Relaxed point defects in NaMoSSe (P-1)

Each is one defect in a periodic cell, named by the atoms that it adds and removes. Nearby atoms may have rearranged, and its site needn't be the most stable one. Unless it was free, the lattice is the bulk crystal's, which may come from another functional.

Mo in place of one Na atom (Mo17Na15S16Se16, charge +3), loosely relaxed in r2SCAN+rVV10:
64
Lattice="1.6235 -7.2918 -7.0109 -8.5897 -1.136 -7.0099 8.5626 5.028 -7.0057" pbc="T T T"
Mo -0.222 -4.83 -17.604
Mo 1.421 -0.988 -17.528
Se 1.584 -3.393 -16.262
Se -1.721 -3.37 -16.133
Se 5.082 -3.274 -16.129
S 3.328 -0.371 -16.077
S -0.043 -0.152 -15.851
S -3.45 -6.252 -15.746
Na 3.315 -2.274 -14.056
Na -0.085 -2.232 -14.104
Na 1.679 0.832 -14.074
Na -3.449 -2.275 -14.047
Na 6.747 -2.238 -14.034
Na 5.075 0.786 -14.038
Mo -1.859 -5.173 -12.9
S 0.068 -4.247 -12.222
S 3.367 1.774 -12.225
S 3.412 -4.231 -12.108
S 0.047 2 -12.067
Se 1.6 -1.22 -11.962
Se -5.172 -7.295 -11.86
S -3.623 -4.073 -11.949
Se 8.45 -1.284 -11.939
Se 5.099 -1.17 -11.821
Se -1.772 -1.115 -11.836
Mo -3.224 -6.007 -10.566
Mo -0.345 -6.05 -10.583
Mo 1.655 -3.568 -10.569
Mo -1.716 -3.538 -10.625
Mo -5.544 -3.596 -10.528
Mo 5.151 -3.56 -10.525
Mo 3.184 0.15 -10.517
Mo -3.67 0.193 -10.459
Mo 6.997 0.208 -10.48
Mo 0.095 0.253 -10.483
Mo 4.889 2.458 -10.539
Mo 1.91 2.605 -10.545
Se -3.569 -2.257 -9.214
Se -0.019 -2.156 -9.199
Se 3.349 -2.201 -9.168
Se 6.747 3.908 -9.234
Se -6.923 -2.084 -9.097
S 1.549 -5.358 -9.036
S 5.075 0.736 -8.992
S -1.802 0.772 -8.98
S -1.765 -5.18 -8.899
S 1.694 0.949 -8.849
Na -1.736 -1.16 -7.07
Na -0.087 1.913 -7.135
Na 3.439 1.924 -7.058
Na 1.596 -7.256 -7.019
Na -0.107 -4.213 -7.025
Na 3.294 -4.22 -7.026
Na -5.202 -1.127 -7.043
Na 1.638 -1.117 -6.999
Na 6.835 1.979 -7.016
S 1.568 -3.221 -5.208
S 5.092 2.971 -5.169
S -1.749 -3.066 -5.025
Se -3.442 -0.191 -4.974
Se 3.324 -0.058 -4.896
Se 0.03 0.028 -4.808
Mo 0.117 -2.395 -3.531
Mo 1.892 1.429 -3.408

Mo in place of one Na atom (Mo17Na15S16Se16, charge -1), loosely relaxed in r2SCAN+rVV10:
64
Lattice="1.6235 -7.2918 -7.0109 -8.5897 -1.136 -7.0099 8.5626 5.028 -7.0057" pbc="T T T"
Mo -0.328 -4.786 -17.56
Mo 1.423 -0.991 -17.518
Se 1.54 -3.39 -16.213
Se 5.073 -3.278 -16.088
Se -1.813 -3.364 -16.049
S 3.304 -0.356 -16.025
S -3.343 -6.246 -15.783
S -0.026 -0.154 -15.833
Mo -1.951 -4.971 -14.079
Na 1.518 -5.329 -14.025
Na -0.126 -2.291 -13.988
Na 3.309 -2.265 -14.026
Na 6.758 -2.269 -14.016
Na -1.761 0.788 -14.014
Na 1.654 0.83 -14.015
S -0.308 -4.495 -12.259
S 3.34 1.791 -12.199
S -3.275 -4.305 -12.135
S 3.342 -4.177 -12.048
Se 1.574 -1.255 -11.955
S -0.01 2.014 -12.023
Se 8.419 -1.261 -11.913
Se -5.187 -7.288 -11.832
Se -1.717 -1.137 -11.826
Se 5.123 -1.11 -11.819
Mo -5.386 -3.651 -10.602
Mo 1.382 -3.649 -10.607
Mo 5.248 -3.537 -10.569
Mo -0.297 -6.033 -10.456
Mo -3.313 -5.924 -10.452
Mo -1.58 -3.551 -10.49
Mo -3.664 0.133 -10.534
Mo 3.157 0.139 -10.503
Mo 0.161 0.257 -10.478
Mo 6.997 0.278 -10.475
Mo 4.897 2.514 -10.542
Mo 1.878 2.629 -10.526
Se 3.27 -2.283 -9.259
Se -3.534 -2.274 -9.23
Se 6.788 3.877 -9.185
Se -6.803 -2.147 -9.1
Se -0.003 -2.112 -9.109
S 1.613 -5.364 -8.998
S -1.831 0.763 -8.972
S 5.047 0.754 -8.994
S -1.768 -5.187 -8.783
S 1.699 0.992 -8.819
Na 3.392 -4.184 -7.052
Na 1.631 -7.276 -7.024
Na -3.495 -4.185 -7.013
Na -0.066 -4.192 -7.028
Na -5.15 -1.063 -7.02
Na -1.774 -1.069 -7.002
Na 1.663 -1.126 -7.025
Na 5.056 -1.111 -6.966
Na 3.381 1.947 -6.989
S 1.624 -3.249 -5.218
S 5.107 2.914 -5.213
S -1.717 -3.007 -5.011
Se -3.48 -0.112 -4.928
Se 3.332 -0.137 -4.924
Se 0.051 0.017 -4.784
Mo 0.185 -2.395 -3.516
Mo 1.931 1.409 -3.438

Mo in place of one Na atom (Mo17Na15S16Se16, charge +2, atomic moments summing to 0.8 μB), loosely relaxed in r2SCAN+rVV10:
64
Lattice="1.6235 -7.2918 -7.0109 -8.5897 -1.136 -7.0099 8.5626 5.028 -7.0057" pbc="T T T"
Mo -0.298 -4.779 -17.553
Mo 1.424 -0.969 -17.525
Se 1.581 -3.382 -16.256
Se -1.722 -3.302 -16.051
Se 5.073 -3.26 -16.141
S 3.349 -0.363 -16.1
S -0.033 -0.122 -15.848
S -3.384 -6.224 -15.723
Na 3.343 -2.258 -14.051
Na -0.063 -2.2 -14.088
Na 6.734 -2.271 -14.005
Na 10.13 -2.254 -13.988
Na 1.669 0.821 -14.048
Na 5.076 0.78 -14.035
Mo -1.9 -5.256 -12.978
S 0.04 -4.27 -12.256
S 3.35 1.765 -12.221
S 3.468 -4.161 -12.029
S -3.629 -4.078 -11.998
Se 1.62 -1.257 -11.957
S 0.002 1.982 -12.038
Se -5.182 -7.291 -11.885
Se 8.432 -1.254 -11.931
Se -1.756 -1.135 -11.837
Se 5.137 -1.135 -11.805
Mo -1.707 -3.572 -10.664
Mo -0.344 -6.059 -10.619
Mo -3.212 -6.021 -10.628
Mo 1.602 -3.614 -10.561
Mo -5.604 -3.544 -10.516
Mo 5.301 -3.522 -10.499
Mo 3.171 0.132 -10.512
Mo -3.651 0.159 -10.456
Mo 0.147 0.227 -10.487
Mo 7.008 0.243 -10.471
Mo 4.869 2.468 -10.533
Mo 1.887 2.611 -10.549
Se -3.575 -2.285 -9.221
Se -0.035 -2.186 -9.185
Se 3.337 -2.232 -9.197
Se 6.734 3.916 -9.235
Se -6.956 -2.07 -9.054
S 1.541 -5.393 -9.026
S 5.065 0.736 -8.999
S -1.777 0.781 -8.983
S -1.774 -5.207 -8.936
S 1.717 0.971 -8.845
Na 3.271 -4.22 -7.072
Na -1.726 -1.16 -7.101
Na -5.205 -1.135 -7.062
Na -0.045 1.931 -7.124
Na -0.127 -4.227 -7.023
Na 1.66 -1.113 -7.03
Na 5.1 -1.117 -7.031
Na 3.43 1.937 -7.035
Na 6.831 1.967 -7.014
S 1.554 -3.209 -5.217
S 5.108 2.911 -5.17
S -1.759 -3.042 -5.023
Se -3.428 -0.23 -5.005
Se 3.322 -0.066 -4.891
Se 0.051 0.043 -4.82
Mo 0.106 -2.373 -3.538
Mo 1.91 1.437 -3.383

Mo in place of one Se atom (Mo17Na16S16Se15, charge +2), loosely relaxed in r2SCAN+rVV10:
64
Lattice="1.6235 -7.2918 -7.0109 -8.5897 -1.136 -7.0099 8.5626 5.028 -7.0057" pbc="T T T"
Mo -0.337 -4.758 -17.533
Mo 1.413 -0.992 -17.486
Se 1.543 -3.375 -16.214
Se -1.85 -3.284 -16.1
Se 5.097 -3.259 -16.093
S 3.292 -0.381 -15.969
S -3.532 -6.315 -15.826
S -0.053 -0.156 -15.811
Na -1.84 -5.382 -14.088
Na -0.105 -2.285 -14.072
Na -5.246 -5.356 -13.983
Na 1.593 -5.335 -14.046
Na 3.349 -2.31 -14.035
Na 6.742 -2.3 -13.959
Na -1.727 0.845 -13.984
Na 5.094 0.768 -13.97
Na 1.643 0.907 -14.041
S -0.208 -4.426 -12.3
S 3.358 1.796 -12.198
S 3.473 -4.279 -12.14
S -0.027 2.159 -12.052
S -3.49 -4.188 -12.01
Se 1.606 -1.217 -11.946
Se 8.418 -1.249 -11.908
Se -5.183 -7.263 -11.799
Se 5.077 -1.169 -11.772
Se -1.646 -1.168 -11.647
Mo 1.499 -3.846 -10.784
Mo 5.21 -3.601 -10.573
Mo 0.207 0.374 -10.568
Mo -0.274 -6.032 -10.517
Mo -5.379 -3.663 -10.532
Mo -1.567 -3.586 -10.489
Mo 3.146 0.177 -10.478
Mo 6.979 0.246 -10.453
Mo 4.91 2.522 -10.544
Mo 1.895 2.694 -10.54
Mo -3.339 -5.912 -10.441
Mo -3.632 0.116 -10.422
Mo 0.346 -2.022 -9.756
Se 6.785 3.903 -9.198
S 1.622 -5.411 -9.075
Se -3.462 -2.284 -9.119
Se -6.815 -2.133 -9.09
Se 2.923 -2.198 -9.025
S -1.717 0.758 -8.976
S 5.054 0.765 -8.986
S -1.723 -5.241 -8.804
S 1.689 1.056 -8.846
Na 1.6 -7.239 -7.069
Na 3.476 1.919 -7.063
Na -0.054 -4.231 -6.987
Na 5.05 -1.185 -7.039
Na -5.175 -1.138 -6.983
Na -1.78 -1.118 -6.97
Na 1.648 -1.008 -6.831
S 1.632 -3.239 -5.167
S 5.112 2.858 -5.143
S -1.702 -3.03 -4.999
Se 3.46 -0.169 -4.892
Se -3.515 -0.118 -4.901
Se 0.038 -0.015 -4.802
Mo 0.175 -2.403 -3.492
Mo 1.975 1.316 -3.483

Mo in place of one Se atom (Mo17Na16S16Se15, charge -2), loosely relaxed in r2SCAN+rVV10:
64
Lattice="1.6235 -7.2918 -7.0109 -8.5897 -1.136 -7.0099 8.5626 5.028 -7.0057" pbc="T T T"
Mo -0.305 -4.805 -17.541
Mo 1.414 -1 -17.465
Se 1.537 -3.399 -16.184
Se -1.797 -3.31 -16.072
Se 5.098 -3.253 -16.089
S 3.319 -0.388 -15.963
S -3.539 -6.33 -15.82
S -0.054 -0.158 -15.79
Na -1.854 -5.386 -14.046
Na -0.135 -2.307 -14.001
Na 3.307 -2.345 -14.048
Na 6.759 -2.284 -13.976
Na -1.779 0.801 -13.996
Na 1.662 0.843 -14.012
Na 5.081 0.789 -13.981
S -0.192 -4.428 -12.261
S 3.352 1.903 -12.254
S 3.475 -4.319 -12.189
S -3.416 -4.137 -11.964
Se 1.615 -1.263 -12.021
S -0.008 2.03 -12.043
Se 8.413 -1.249 -11.905
Se -5.195 -7.235 -11.813
Se -1.689 -1.133 -11.788
Se 5.036 -1.18 -11.677
Mo 1.609 -3.718 -10.766
Mo 3.106 0.232 -10.587
Mo 4.908 2.531 -10.552
Mo -0.313 -6.043 -10.526
Mo -5.384 -3.662 -10.518
Mo 5.159 -3.572 -10.488
Mo -1.516 -3.517 -10.51
Mo -3.644 0.122 -10.475
Mo 0.172 0.266 -10.495
Mo 1.869 2.696 -10.535
Mo -3.29 -5.905 -10.443
Mo 6.968 0.238 -10.423
Mo 2.962 -2.159 -9.633
Se -3.478 -2.278 -9.15
Se 6.786 3.893 -9.162
Se -6.842 -2.14 -9.075
S 1.65 -5.353 -9.041
Se 0.213 -2.109 -8.991
S -1.758 0.744 -8.986
S 4.993 0.729 -9.003
S -1.703 -5.176 -8.807
S 1.716 1.02 -8.849
Na 5.023 -1.218 -7.057
Na 1.615 -7.241 -7.017
Na -0.009 -4.198 -7.013
Na 3.379 -4.094 -7.007
Na -1.722 -1.17 -7.006
Na -5.159 -1.093 -7.036
Na -0.049 1.913 -7.019
Na 3.487 1.883 -7.045
Na 1.691 -1.082 -6.88
S 5.095 2.906 -5.166
S 1.627 -3.26 -5.142
S -1.718 -3.052 -4.993
Se -3.494 -0.154 -4.899
Se 3.409 -0.184 -4.892
Se 0.024 -0.032 -4.808
Mo 0.164 -2.415 -3.478
Mo 1.929 1.339 -3.486

Mo in place of one Se atom (Mo17Na16S16Se15, charge +1, atomic moments summing to 0.6 μB), loosely relaxed in r2SCAN+rVV10:
64
Lattice="1.6235 -7.2918 -7.0109 -8.5897 -1.136 -7.0099 8.5626 5.028 -7.0057" pbc="T T T"
Mo -0.328 -4.757 -17.545
Mo 1.416 -0.994 -17.488
Se 1.546 -3.383 -16.215
Se -1.833 -3.284 -16.098
Se 5.096 -3.26 -16.095
S 3.308 -0.387 -15.984
S -3.528 -6.306 -15.827
S -0.048 -0.161 -15.808
Na -1.829 -5.394 -14.077
Na -0.105 -2.291 -14.056
Na -5.242 -5.348 -13.978
Na 1.578 -5.347 -14.028
Na 3.345 -2.304 -14.043
Na 6.745 -2.29 -13.967
Na -1.726 0.836 -13.982
Na 5.094 0.776 -13.979
Na 1.655 0.882 -14.044
S -0.227 -4.421 -12.269
S 3.36 1.787 -12.202
S 3.467 -4.262 -12.132
S -0.016 2.148 -12.065
S -3.477 -4.167 -11.998
Se 1.614 -1.242 -11.984
Se 8.419 -1.243 -11.916
Se -5.182 -7.263 -11.808
Se 5.089 -1.16 -11.779
Se -1.647 -1.156 -11.651
Mo 1.486 -3.816 -10.765
Mo 5.22 -3.588 -10.572
Mo 0.21 0.359 -10.573
Mo -0.288 -6.04 -10.506
Mo -3.314 -5.918 -10.461
Mo -5.391 -3.662 -10.529
Mo 3.151 0.17 -10.487
Mo 6.981 0.247 -10.45
Mo 4.901 2.517 -10.54
Mo 1.898 2.683 -10.541
Mo -1.555 -3.549 -10.437
Mo -3.638 0.119 -10.433
Mo 0.351 -1.996 -9.648
Se 6.777 3.889 -9.19
S 1.614 -5.41 -9.07
Se -3.498 -2.288 -9.135
Se -6.832 -2.132 -9.086
Se 2.964 -2.194 -9.047
S -1.708 0.751 -8.994
S 5.047 0.755 -8.984
S -1.735 -5.229 -8.795
S 1.685 1.036 -8.844
Na 1.591 -7.232 -7.069
Na 3.463 1.918 -7.063
Na -0.063 -4.176 -7.021
Na -1.749 -1.167 -7.021
Na 5.052 -1.184 -7.031
Na -5.176 -1.14 -6.986
Na 1.627 -1.036 -6.829
S 1.625 -3.243 -5.168
S 5.11 2.864 -5.152
S -1.713 -3.028 -4.995
Se 3.441 -0.162 -4.896
Se -3.502 -0.137 -4.913
Se 0.034 -0.007 -4.794
Mo 0.17 -2.405 -3.49
Mo 1.967 1.332 -3.482

Mo in place of one Se atom (Mo17Na16S16Se15, charge -1, atomic moments summing to 0.7 μB), relaxed in r2SCAN+rVV10:
64
Lattice="1.6235 -7.2918 -7.0109 -8.5897 -1.136 -7.0099 8.5626 5.028 -7.0057" pbc="T T T"
Mo -0.321 -4.798 -17.545
Mo 1.415 -0.998 -17.478
Se 1.529 -3.393 -16.19
Se -1.818 -3.307 -16.072
Se 5.097 -3.244 -16.092
S 3.317 -0.384 -15.974
S -3.547 -6.325 -15.836
S -0.046 -0.166 -15.794
Na 3.308 -2.332 -14.053
Na -1.854 -5.389 -14.048
Na -0.121 -2.31 -13.994
Na 6.759 -2.289 -13.978
Na -1.76 0.797 -13.993
Na 1.666 0.84 -14.007
Na 5.077 0.787 -13.979
S -0.194 -4.44 -12.248
S 3.445 -4.3 -12.178
S 3.35 1.915 -12.249
S -3.421 -4.139 -11.971
Se 1.633 -1.266 -11.956
S -0.013 2.029 -12.029
Se 8.411 -1.255 -11.907
Se -5.196 -7.234 -11.817
Se -1.677 -1.142 -11.78
Se 5.044 -1.174 -11.682
Mo 1.562 -3.739 -10.731
Mo 3.125 0.258 -10.573
Mo 4.909 2.542 -10.551
Mo -0.312 -6.053 -10.516
Mo -5.385 -3.659 -10.523
Mo 5.183 -3.586 -10.536
Mo -1.517 -3.529 -10.495
Mo -3.646 0.11 -10.476
Mo 0.176 0.265 -10.487
Mo 1.869 2.704 -10.533
Mo -3.295 -5.905 -10.444
Mo 6.969 0.241 -10.427
Mo 3.033 -2.149 -9.641
Se -3.485 -2.284 -9.161
Se 6.786 3.885 -9.167
Se -6.843 -2.143 -9.08
S 1.637 -5.38 -9.049
Se 0.224 -2.132 -9.014
S -1.762 0.745 -8.984
S 5.007 0.747 -8.999
S -1.711 -5.187 -8.801
S 1.719 1.033 -8.847
Na 1.617 -7.255 -7.012
Na -0.02 -4.204 -7.005
Na 3.37 -4.121 -7.008
Na -1.727 -1.179 -7.019
Na 5.061 -1.169 -7.02
Na -5.161 -1.09 -7.043
Na -0.053 1.915 -7.022
Na 3.475 1.899 -7.044
Na 1.672 -1.067 -6.89
S 1.63 -3.249 -5.155
S 5.108 2.887 -5.179
S -1.719 -3.047 -4.995
Se -3.498 -0.15 -4.904
Se 3.399 -0.177 -4.898
Se 0.017 -0.035 -4.808
Mo 0.165 -2.417 -3.484
Mo 1.919 1.336 -3.493

Mo in place of one S atom (Mo17Na16S15Se16, charge +2), loosely relaxed in r2SCAN+rVV10:
64
Lattice="1.6235 -7.2918 -7.0109 -8.5897 -1.136 -7.0099 8.5626 5.028 -7.0057" pbc="T T T"
Mo -0.302 -4.781 -17.529
Mo 1.42 -1.006 -17.518
Se 1.553 -3.383 -16.194
Se -1.746 -3.255 -16.094
Se 5.119 -3.198 -16.109
S 3.36 -0.377 -16.047
S -3.488 -6.337 -15.82
S 0.004 -0.128 -15.824
Na -1.781 -5.317 -14.064
Na 3.334 -2.273 -14.024
Na -0.081 -2.222 -14.016
Na 1.67 0.838 -13.999
Na 6.784 -2.385 -13.903
Na 5.087 0.895 -13.577
S -0.007 -4.396 -12.31
S -3.514 -4.095 -12.157
S 3.293 1.86 -12.149
S 3.434 -4.16 -12.034
S 0.008 1.999 -11.99
Se -5.309 -7.407 -11.928
Se 1.621 -1.243 -11.937
Se 8.42 -1.248 -11.915
Se -1.709 -1.063 -11.839
Se 5.143 -1.136 -11.77
Mo -3.504 -5.979 -10.743
Mo -1.488 -3.522 -10.675
Mo -5.407 -3.675 -10.605
Mo 1.466 -3.644 -10.607
Mo -0.265 -5.907 -10.484
Mo 5.279 -3.543 -10.499
Mo -3.653 0.136 -10.504
Mo 3.177 0.159 -10.493
Mo 0.169 0.252 -10.457
Mo 1.857 2.631 -10.476
Mo 4.917 2.557 -10.535
Mo 7.02 0.27 -10.448
Se 3.317 -2.265 -9.217
Se 6.771 3.961 -9.194
Se -3.412 -2.595 -9.116
Se 0.014 -2.194 -9.142
Se -6.793 -2.148 -9.092
S 1.599 -5.37 -9.01
Mo -2.357 -5.076 -8.998
S -1.776 0.732 -8.988
S 5.065 0.8 -8.993
S 1.736 0.949 -8.794
Na -0.054 -4.275 -7.052
Na 5.087 -1.077 -7.071
Na 0.036 1.915 -7.055
Na 8.523 4.987 -7.062
Na 3.336 -4.209 -7.044
Na 1.698 -1.151 -6.995
Na -5.147 -1.12 -7.014
Na -1.658 -1.141 -7.005
Na 3.426 1.951 -7.005
Na 6.829 1.961 -7.037
S 1.589 -3.251 -5.211
S 5.116 2.895 -5.153
S -1.689 -2.998 -4.983
Se -3.419 -0.11 -4.979
Se 3.378 -0.138 -4.899
Se 0.066 -0.004 -4.798
Mo 0.188 -2.379 -3.513
Mo 1.929 1.379 -3.466

Mo in place of one S atom (Mo17Na16S15Se16, charge -2), loosely relaxed in r2SCAN+rVV10:
64
Lattice="1.6235 -7.2918 -7.0109 -8.5897 -1.136 -7.0099 8.5626 5.028 -7.0057" pbc="T T T"
Na 1.633 -3.377 -20.752
Mo -0.297 -4.765 -17.553
Mo 1.415 -0.975 -17.469
Se 1.569 -3.389 -16.175
Se -1.761 -3.278 -16.086
Se 5.094 -3.263 -16.079
S 3.297 -0.335 -15.98
S -3.489 -6.318 -15.889
S -0.039 -0.094 -15.805
Na -1.801 -5.374 -14.017
Na 1.611 -5.315 -14.016
Na -0.046 -2.208 -14.043
Na 3.354 -2.227 -14.011
Na 6.788 -2.224 -13.998
Na 1.673 0.88 -14.032
S -0.1 -4.272 -12.229
S 3.357 1.795 -12.179
S -3.51 -4.218 -12.067
S 3.316 -4.081 -12.02
Se 1.635 -1.163 -11.987
S 0.016 1.978 -11.988
Se 8.412 -1.241 -11.875
Se -5.226 -7.291 -11.788
Se -1.67 -1.13 -11.83
Se 5.132 -1.107 -11.82
Mo -0.465 -5.992 -10.649
Mo -5.394 -3.665 -10.583
Mo -1.644 -3.54 -10.55
Mo 5.277 -3.54 -10.564
Mo 4.902 2.522 -10.564
Mo -3.38 -5.926 -10.47
Mo -3.602 0.135 -10.522
Mo 0.195 0.241 -10.459
Mo 3.174 0.154 -10.496
Mo 1.893 2.626 -10.498
Mo 1.38 -3.78 -10.35
Mo 6.997 0.276 -10.428
Mo 1.572 -5.899 -9.354
Se -3.545 -2.254 -9.194
Se 3.302 -2.293 -9.2
Se -6.847 -2.07 -9.086
Se 6.849 4.045 -9.129
Se -0.056 -2.158 -9.05
S -1.753 0.768 -8.985
S 5.06 0.793 -8.968
S -1.78 -5.19 -8.868
S 1.732 0.976 -8.798
Na -0.001 -4.264 -7.057
Na 3.273 -4.262 -7.062
Na 5.115 -1.186 -7.074
Na -3.467 -4.184 -7.013
Na 1.701 -1.176 -7.028
Na -5.238 -1.101 -7.047
Na -1.768 -1.138 -7.003
Na 6.818 1.963 -7.016
Na 3.379 1.967 -6.942
S 1.599 -3.248 -5.171
S 5.141 2.924 -5.21
S -1.719 -3.025 -5.001
Se -3.6 -0.206 -5.001
Se 3.493 -0.208 -5.02
Se 0.062 0.022 -4.853
Mo 2.119 1.356 -3.652
Mo 0.151 -2.373 -3.512

Mo in place of one S atom (Mo17Na16S15Se16, charge +1, atomic moments summing to 0.9 μB), loosely relaxed in r2SCAN+rVV10:
64
Lattice="1.6235 -7.2918 -7.0109 -8.5897 -1.136 -7.0099 8.5626 5.028 -7.0057" pbc="T T T"
Mo -0.309 -4.784 -17.535
Mo 1.384 -1 -17.529
Se 1.542 -3.39 -16.214
Se -1.744 -3.257 -16.092
Se 5.066 -3.223 -16.095
S 3.207 -0.38 -16.005
S -3.476 -6.333 -15.82
S -0.031 -0.126 -15.837
Na -5.21 -5.341 -14.013
Na -1.779 -5.328 -14.014
Na 3.34 -2.251 -14.004
Na -0.071 -2.214 -14.029
Na 1.647 0.854 -14.001
Na 6.745 -2.394 -13.898
Na 5.106 0.867 -13.665
S 0.048 -4.358 -12.313
S 3.31 1.838 -12.168
S -3.5 -4.147 -12.11
Se -5.355 -7.431 -11.983
S 3.454 -4.158 -12.039
S -0.005 1.99 -12.007
Se 8.387 -1.253 -11.927
Se 1.625 -1.238 -11.939
Se -1.714 -1.063 -11.851
Se 5.128 -1.134 -11.778
Mo -3.65 -5.999 -10.615
Mo -5.417 -3.684 -10.59
Mo 1.518 -3.617 -10.596
Mo -1.405 -3.506 -10.646
Mo -0.147 -5.883 -10.498
Mo 5.288 -3.545 -10.501
Mo -3.648 0.13 -10.503
Mo 3.178 0.163 -10.494
Mo 0.17 0.252 -10.466
Mo 6.994 0.276 -10.461
Mo 1.848 2.625 -10.508
Mo 4.902 2.573 -10.542
Se 3.348 -2.249 -9.201
Se 6.762 3.992 -9.195
Mo -2.205 -5.167 -9.077
Se -3.389 -2.62 -9.116
Se 0.046 -2.16 -9.126
Se -6.804 -2.143 -9.087
S 1.658 -5.334 -8.987
S -1.772 0.732 -8.99
S 5.058 0.809 -8.993
S 1.73 0.966 -8.807
Na -0.059 -4.25 -7.066
Na 0.038 1.911 -7.063
Na 8.496 4.998 -7.081
Na -5.122 -1.125 -7.011
Na -1.704 -1.118 -6.982
Na 1.722 -1.15 -7.002
Na 5.106 -1.105 -7.034
Na 3.416 1.925 -6.998
Na 6.82 1.97 -7.041
S 1.586 -3.251 -5.217
S 5.11 2.884 -5.156
S -1.707 -2.987 -4.993
Se 3.391 -0.156 -4.888
Se -3.471 -0.07 -4.939
Se 0.093 -0.027 -4.842
Mo 0.179 -2.375 -3.524
Mo 1.943 1.379 -3.466

Mo in place of one S atom (Mo17Na16S15Se16, charge -1, atomic moments summing to 0.8 μB), loosely relaxed in r2SCAN+rVV10:
64
Lattice="1.6235 -7.2918 -7.0109 -8.5897 -1.136 -7.0099 8.5626 5.028 -7.0057" pbc="T T T"
Na 1.631 -3.374 -20.747
Mo -0.304 -4.769 -17.548
Mo 1.411 -0.975 -17.477
Se 1.563 -3.393 -16.186
Se -1.752 -3.279 -16.085
Se 5.087 -3.262 -16.079
S 3.296 -0.333 -15.979
S -3.486 -6.317 -15.894
S -0.037 -0.103 -15.805
Na -3.472 -2.325 -14.081
Na -1.804 -5.363 -14.01
Na 1.611 -5.319 -14.025
Na -0.043 -2.209 -14.038
Na 3.352 -2.22 -14.012
Na 6.79 -2.23 -13.998
Na 1.668 0.871 -14.021
S -0.08 -4.271 -12.224
S 3.358 1.797 -12.177
S -3.51 -4.204 -12.058
S 3.343 -4.078 -12.028
Se 1.636 -1.167 -11.98
S 0.013 1.982 -11.989
Se 8.409 -1.238 -11.876
Se -5.226 -7.284 -11.78
Se -1.664 -1.133 -11.826
Se 5.138 -1.096 -11.806
Mo -0.477 -6.003 -10.669
Mo -5.406 -3.642 -10.566
Mo 5.282 -3.522 -10.56
Mo -3.376 -5.925 -10.476
Mo -1.626 -3.544 -10.545
Mo -3.599 0.125 -10.526
Mo 0.19 0.242 -10.462
Mo 3.176 0.151 -10.492
Mo 4.899 2.526 -10.549
Mo 1.891 2.627 -10.496
Mo 6.995 0.281 -10.434
Mo 1.394 -3.774 -10.343
Mo 1.571 -5.905 -9.358
Se -3.541 -2.263 -9.205
Se 3.307 -2.294 -9.196
Se 6.832 4.024 -9.15
Se -0.05 -2.156 -9.051
Se -6.867 -2.073 -9.073
S -1.762 0.762 -8.984
S 5.061 0.786 -8.967
S -1.767 -5.201 -8.869
S 1.729 0.976 -8.799
Na 0 -4.262 -7.053
Na 3.275 -4.265 -7.067
Na -5.24 -1.106 -7.053
Na -3.462 -4.187 -7.012
Na 1.697 -1.172 -7.032
Na -1.775 -1.141 -7.007
Na 3.391 1.961 -6.963
Na 6.821 1.957 -7.013
S 1.603 -3.241 -5.174
S 5.138 2.925 -5.211
S -1.719 -3.015 -4.999
Se -3.618 -0.203 -5.002
Se 3.489 -0.206 -5.027
Se 0.05 0.023 -4.852
Mo 2.109 1.361 -3.654
Mo 0.159 -2.373 -3.506

Se in place of one Na atom (Mo16Na15S16Se17, charge -1), loosely relaxed in r2SCAN+rVV10:
64
Lattice="1.6235 -7.2918 -7.0109 -8.5897 -1.136 -7.0099 8.5626 5.028 -7.0057" pbc="T T T"
Mo -0.32 -4.795 -17.5
Mo 1.413 -1.009 -17.412
Se 1.555 -3.423 -16.105
Se -1.795 -3.309 -16.039
Se 5.134 -3.27 -16.03
S -3.555 -6.379 -15.883
S 3.323 -0.337 -15.947
S -0.056 -0.1 -15.771
Na -1.835 -5.411 -14.051
Na 7.138 -2.234 -14.054
Na -3.434 -2.25 -14
Na -0.074 -2.226 -14.024
Na 3.411 -2.227 -13.995
Na 5.056 0.798 -14.023
Na 1.607 0.936 -14.016
Na -1.652 1.024 -13.985
Na -5.191 -5.341 -13.949
S -0.134 -4.35 -12.273
S 3.309 1.774 -12.169
S 3.391 -4.135 -12.075
S -3.464 -4.208 -12.043
Se 1.6 -1.244 -11.937
S 0.015 2.042 -11.948
Se -1.696 -1.116 -11.828
Se 5.147 -1.131 -11.789
Se 8.407 -1.294 -11.728
Se -5.193 -7.285 -11.597
Mo -0.351 -6.073 -10.649
Mo -5.399 -3.693 -10.578
Mo -1.572 -3.554 -10.558
Mo 1.419 -3.64 -10.589
Mo 5.258 -3.557 -10.529
Mo -3.657 0.107 -10.515
Mo 3.163 0.121 -10.476
Mo 4.87 2.499 -10.539
Mo -3.302 -5.934 -10.444
Mo 0.167 0.241 -10.442
Mo 6.979 0.251 -10.387
Mo 1.893 2.62 -10.443
S 1.587 -5.586 -9.36
Se 6.752 3.872 -9.341
Se -3.54 -2.299 -9.232
Se 3.292 -2.325 -9.208
Se -6.818 -2.156 -9.201
Se -0.015 -2.179 -9.093
S -1.793 0.706 -8.974
S 5.038 0.771 -8.956
S -1.686 -5.204 -8.87
S 1.724 0.94 -8.777
Se 1.574 -6.304 -7.271
Na -1.867 -1.195 -7.024
Na 1.682 -1.201 -7.024
Na -0.017 1.914 -7.009
Na 3.438 1.962 -6.997
Na -0.137 -4.181 -6.942
Na -5.67 -1.07 -6.912
S 1.611 -3.328 -5.166
S 5.125 2.927 -5.177
S -1.748 -3.082 -5.004
Se -3.608 -0.179 -4.991
Se 3.409 -0.177 -4.999
Se 0.027 -0.059 -4.943
Mo 1.95 1.329 -3.601
Mo 0.16 -2.418 -3.529
